Relaxed structures from a DFT study of the reaction Si-H* + GaEt3 → Si-GaEt2* + C2H6 (ligand exchange on a hydrogen-ended surface) on Si(100)-(2×1), with one H on each dimer atom

They can include metastable forms, forms that only their symmetry keeps from distorting, and reference structures, such as a clean host or a free molecule. Many lattices were held, and may come from another functional. Learned potentials proposed many of the starting structures, and made any amorphous part.

A slab (4 C, 1 Ga, 33 H and 56 Si atoms), relaxed in r2SCAN+rVV10 with the first 32 atoms held:
94
Lattice="10.8715 0 0 0 10.8715 0 0 0 27.5" pbc="T T F"
H 0.806 0.806 6.006
H 6.239 0.804 6
H 1.912 1.912 6.006
H 7.35 1.914 6
H 3.524 3.524 6.006
H 8.957 3.522 6
H 4.63 4.63 6.006
H 10.068 4.632 6
H 0.804 6.239 6
H 6.242 6.242 6.006
H 7.348 7.348 6.006
H 1.914 7.35 6
H 3.522 8.957 6
H 8.959 8.959 6.006
H 4.632 10.068 6
H 10.066 10.066 6.006
Si 0 0 6.928
Si 5.436 0 6.928
Si 2.718 2.718 6.928
Si 8.154 2.718 6.928
Si 0 5.436 6.928
Si 5.436 5.436 6.928
Si 2.718 8.154 6.928
Si 8.154 8.154 6.928
Si 4.077 1.359 8.287
Si 9.513 1.359 8.287
Si 1.359 4.077 8.287
Si 6.795 4.077 8.287
Si 4.077 6.795 8.287
Si 9.513 6.795 8.287
Si 1.359 9.513 8.287
Si 6.795 9.513 8.287
Si 8.131 0.024 9.643
Si 5.46 2.694 9.641
Si 10.85 2.741 9.644
Si 8.178 5.41 9.64
Si 2.693 5.461 9.642
Si 0.022 8.132 9.642
Si 5.411 8.179 9.642
Si 2.741 10.849 9.642
Si 1.36 1.358 10.916
Si 4.076 4.076 10.911
Si 6.796 6.793 10.908
Si 9.513 9.513 10.916
Si 6.794 1.359 11.082
Si 9.513 4.076 11.084
Si 1.358 6.799 11.081
Si 4.075 9.515 11.084
Si 10.87 0.002 12.232
Si 2.72 2.718 12.228
Si 5.434 5.438 12.22
Si 8.15 8.152 12.222
Si 8.156 2.713 12.484
Si 10.869 5.443 12.482
Si 2.711 8.16 12.485
Si 5.438 10.87 12.484
Si 9.582 1.267 13.728
Si 4.002 1.437 13.724
Si 1.434 4.003 13.714
Si 6.72 4.158 13.71
Si 4.152 6.72 13.712
Si 9.434 6.882 13.721
Si 6.885 9.441 13.713
Si 1.275 9.597 13.731
Si 2.209 0.517 14.944
Si 0.501 2.218 14.932
Si 4.928 3.239 14.927
Si 3.222 4.935 14.931
Si 7.644 5.947 14.93
Si 5.943 7.65 14.922
Si 10.345 8.681 14.948
Si 8.626 10.38 14.995
H 2.588 0.145 16.34
H 0.133 2.615 16.324
H 5.312 2.884 16.326
H 2.849 5.309 16.328
H 8.014 5.565 16.327
H 5.564 8.008 16.322
H 10.741 8.272 16.329
H 5.37 0.372 16.615
Ga 7.857 0.273 17.149
H 0.08 0.225 17.417
C 5.925 0.147 17.534
H 5.736 9.953 17.724
H 9.319 2.047 18.15
C 10.515 0.258 18.421
C 9.175 0.993 18.427
H 5.611 2.063 18.536
C 5.435 0.996 18.705
H 10.41 10.092 18.753
H 4.361 0.869 18.876
H 0.379 0.738 19.076
H 8.732 1.004 19.429
H 5.947 0.73 19.634

A slab (4 C, 1 Ga, 33 H and 56 Si atoms), relaxed in r2SCAN+rVV10 with the first 32 atoms held:
94
Lattice="10.8715 0 0 0 10.8715 0 0 0 27.5" pbc="T T F"
H 0.806 0.806 6.006
H 6.239 0.804 6
H 1.912 1.912 6.006
H 7.35 1.914 6
H 3.524 3.524 6.006
H 8.957 3.522 6
H 4.63 4.63 6.006
H 10.068 4.632 6
H 0.804 6.239 6
H 6.242 6.242 6.006
H 7.348 7.348 6.006
H 1.914 7.35 6
H 3.522 8.957 6
H 8.959 8.959 6.006
H 4.632 10.068 6
H 10.066 10.066 6.006
Si 0 0 6.928
Si 5.436 0 6.928
Si 2.718 2.718 6.928
Si 8.154 2.718 6.928
Si 0 5.436 6.928
Si 5.436 5.436 6.928
Si 2.718 8.154 6.928
Si 8.154 8.154 6.928
Si 4.077 1.359 8.287
Si 9.513 1.359 8.287
Si 1.359 4.077 8.287
Si 6.795 4.077 8.287
Si 4.077 6.795 8.287
Si 9.513 6.795 8.287
Si 1.359 9.513 8.287
Si 6.795 9.513 8.287
Si 8.131 0.023 9.643
Si 5.46 2.693 9.641
Si 10.847 2.742 9.642
Si 8.177 5.413 9.642
Si 2.694 5.46 9.642
Si 0.021 8.131 9.642
Si 5.414 8.176 9.643
Si 2.746 10.847 9.64
Si 1.361 1.358 10.907
Si 4.078 4.077 10.911
Si 6.797 6.795 10.917
Si 9.511 9.511 10.916
Si 6.796 1.36 11.083
Si 9.509 4.076 11.083
Si 1.356 6.795 11.081
Si 4.081 9.512 11.083
Si 0.003 0.002 12.22
Si 2.716 2.719 12.22
Si 5.438 5.432 12.227
Si 8.152 8.157 12.237
Si 8.154 2.716 12.487
Si 10.864 5.439 12.482
Si 2.716 8.155 12.477
Si 5.443 10.869 12.486
Si 9.583 1.263 13.712
Si 3.997 1.435 13.71
Si 1.431 4 13.71
Si 6.716 4.152 13.728
Si 4.151 6.718 13.709
Si 9.43 6.873 13.73
Si 6.884 9.443 13.737
Si 1.277 9.588 13.713
Si 2.209 0.506 14.926
Si 0.504 2.205 14.918
Si 4.91 3.229 14.929
Si 3.215 4.934 14.926
Si 7.637 5.946 14.948
Si 5.932 7.649 14.932
Si 10.353 8.675 14.935
Si 8.652 10.387 14.998
H 2.589 0.134 16.323
H 0.15 2.578 16.32
H 5.254 2.854 16.333
H 2.839 5.31 16.322
H 8.009 5.568 16.345
H 5.525 8.022 16.32
H 10.759 8.285 16.32
H 7.659 2.724 16.574
Ga 8.237 0.319 17.236
C 8.029 2.266 17.498
H 8.363 8.1 17.542
H 9.057 2.638 17.612
H 6.822 8.461 18.308
C 7.905 8.502 18.452
H 6.144 2.35 18.599
C 7.182 2.678 18.701
C 8.379 9.924 18.742
H 7.164 3.767 18.828
H 9.452 9.924 18.986
H 8.15 7.812 19.267
H 7.568 2.248 19.63
H 7.873 10.343 19.618
